Relaxed surfaces of WTi3Ge4Sb4 (P4mm)

Miller indices refer to the conventional cell with roughly a = 5.2 Å, c = 8.2 Å. A slab's termination, or an adsorbate's site, needn't be the most stable one. Unless it was free, the lattice is the bulk crystal's, which may come from another functional.

A (001) slab with H added as an adsorbate (4 Ge, 1 H, 4 Sb, 3 Ti and 1 W atoms), relaxed in RPBE with the first 8 atoms held:
13
Lattice="5.2992 0 0 0 5.2992 0 0 0 21.087" pbc="T T F"
Sb 2.65 2.65 6.129
Sb 0 0 6.267
Ti 2.65 0 7.271
Ti 0 2.65 7.271
Ge 1.324 1.324 9.299
Ge 3.976 1.324 9.299
Ge 1.324 3.976 9.299
Ge 3.976 3.976 9.299
W 0 0 11.186
Ti 2.65 2.65 11.502
Sb 2.65 0 12.498
Sb 0 2.65 12.498
H 0 0 12.922

A (001) slab with H added as an adsorbate (4 Ge, 1 H, 4 Sb, 3 Ti and 1 W atoms), relaxed in RPBE with the first 8 atoms held:
13
Lattice="5.2992 0 0 0 5.2992 0 0 0 21.087" pbc="T T F"
Sb 2.65 0 6.131
Sb 0 2.65 6.131
Ti 2.65 2.65 7.158
W 0 0 7.391
Ge 1.324 1.324 9.288
Ge 3.976 1.324 9.288
Ge 1.324 3.976 9.288
Ge 3.976 3.976 9.288
Ti 2.65 0.001 11.326
Ti 0 2.649 11.326
Sb 0 5.298 12.367
Sb 2.65 2.651 12.457
H 2.65 2.654 14.178

A (001) slab with OH added as an adsorbate (4 Ge, 1 H, 1 O, 4 Sb, 3 Ti and 1 W atoms), relaxed in RPBE with the first 8 atoms held:
14
Lattice="5.2992 0 0 0 5.2992 0 0 0 21.087" pbc="T T F"
Sb 2.65 0 6.131
Sb 0 2.65 6.131
Ti 2.65 2.65 7.158
W 0 0 7.391
Ge 1.324 1.324 9.288
Ge 3.976 1.324 9.288
Ge 1.324 3.976 9.288
Ge 3.976 3.976 9.288
Ti 2.653 0.001 11.336
Ti 0.001 2.648 11.332
Sb 2.656 2.649 12.438
Sb 0.001 5.298 12.379
O 5.178 0.069 14.407
H 0.601 4.847 14.8

A (001) slab (4 Ge, 4 Sb, 3 Ti and 1 W atoms), relaxed in RPBE with the first 8 atoms held:
12
Lattice="5.2992 0 0 0 5.2992 0 0 0 21.087" pbc="T T F"
Sb 2.65 2.65 6.129
Sb 0 0 6.267
Ti 2.65 0 7.271
Ti 0 2.65 7.271
Ge 1.324 1.324 9.299
Ge 3.976 1.324 9.299
Ge 1.324 3.976 9.299
Ge 3.976 3.976 9.299
W 5.297 0 11.193
Ti 2.646 2.65 11.436
Sb 2.646 0 12.454
Sb 5.295 2.65 12.455
